Relaxed point defects in Zr36Cd15In3N19 (P3m1)

Each is one defect in a periodic cell, named by the atoms that it adds and removes. Nearby atoms may have rearranged, and its site needn't be the most stable one. Unless it was free, the lattice is the bulk crystal's, which may come from another functional.

One N vacancy (Cd15In3N18Zr36), relaxed in r2SCAN:
72
Lattice="4.9624 8.5952 0 4.9624 -8.5952 0 0 0 -14.87" pbc="T T T"
N 3.307 -5.727 -14.833
N 1.656 -2.867 -14.833
N 4.962 -2.865 -14.847
N 0 0 -14.826
N 3.311 -0.001 -14.833
N 6.614 -0.001 -14.833
N 1.655 2.868 -14.833
N 4.962 2.865 -14.825
N 3.306 5.728 -14.833
Zr 4.962 -6.684 -13.619
Zr 3.311 -3.819 -13.627
Zr 6.614 -3.819 -13.627
Zr 1.656 -0.956 -13.619
Zr 4.962 -0.958 -13.627
Zr 8.269 -0.956 -13.619
Zr 3.307 1.909 -13.62
Zr 6.618 1.909 -13.62
Zr 4.962 4.776 -13.62
Cd 4.962 -4.771 -11.117
Cd 3.312 -1.912 -11.117
Cd 6.613 -1.912 -11.117
Cd 4.962 0.949 -11.117
Cd 1.654 0.955 -11.115
Cd 8.271 0.955 -11.115
Cd 3.303 3.823 -11.117
Cd 6.622 3.823 -11.117
Cd 4.962 6.686 -11.115
Zr 4.962 -6.683 -8.614
Zr 3.311 -3.818 -8.607
Zr 6.614 -3.818 -8.607
Zr 1.656 -0.956 -8.614
Zr 4.962 -0.958 -8.607
Zr 8.269 -0.956 -8.614
Zr 3.308 1.91 -8.614
Zr 6.617 1.91 -8.614
Zr 4.962 4.776 -8.614
N 3.307 -5.727 -7.4
N 1.656 -2.868 -7.4
N 4.962 -2.865 -7.387
N 0 0 -7.406
N 3.312 0 -7.4
N 6.613 0 -7.4
N 1.656 2.868 -7.4
N 4.962 2.865 -7.408
N 3.306 5.727 -7.4
Zr 4.962 -4.785 -6.176
Zr 3.3 -1.905 -6.176
Zr 6.625 -1.905 -6.176
Zr 1.652 0.954 -6.191
Zr 4.962 0.963 -6.187
Zr 8.273 0.954 -6.191
Zr 3.315 3.816 -6.187
Zr 6.61 3.816 -6.187
Zr 4.962 6.688 -6.191
Cd 4.962 -6.711 -3.681
In 3.276 -3.839 -3.682
In 6.649 -3.839 -3.682
Cd 1.632 -0.942 -3.681
In 4.962 -0.918 -3.682
Cd 8.293 -0.942 -3.681
Cd 3.325 1.92 -3.682
Cd 6.6 1.92 -3.682
Cd 4.962 4.755 -3.682
Zr 4.962 -4.785 -1.188
Zr 3.3 -1.905 -1.188
Zr 6.625 -1.905 -1.188
Zr 1.652 0.954 -1.172
Zr 4.962 0.963 -1.176
Zr 8.273 0.954 -1.172
Zr 3.315 3.816 -1.176
Zr 6.61 3.816 -1.176
Zr 4.962 6.688 -1.172
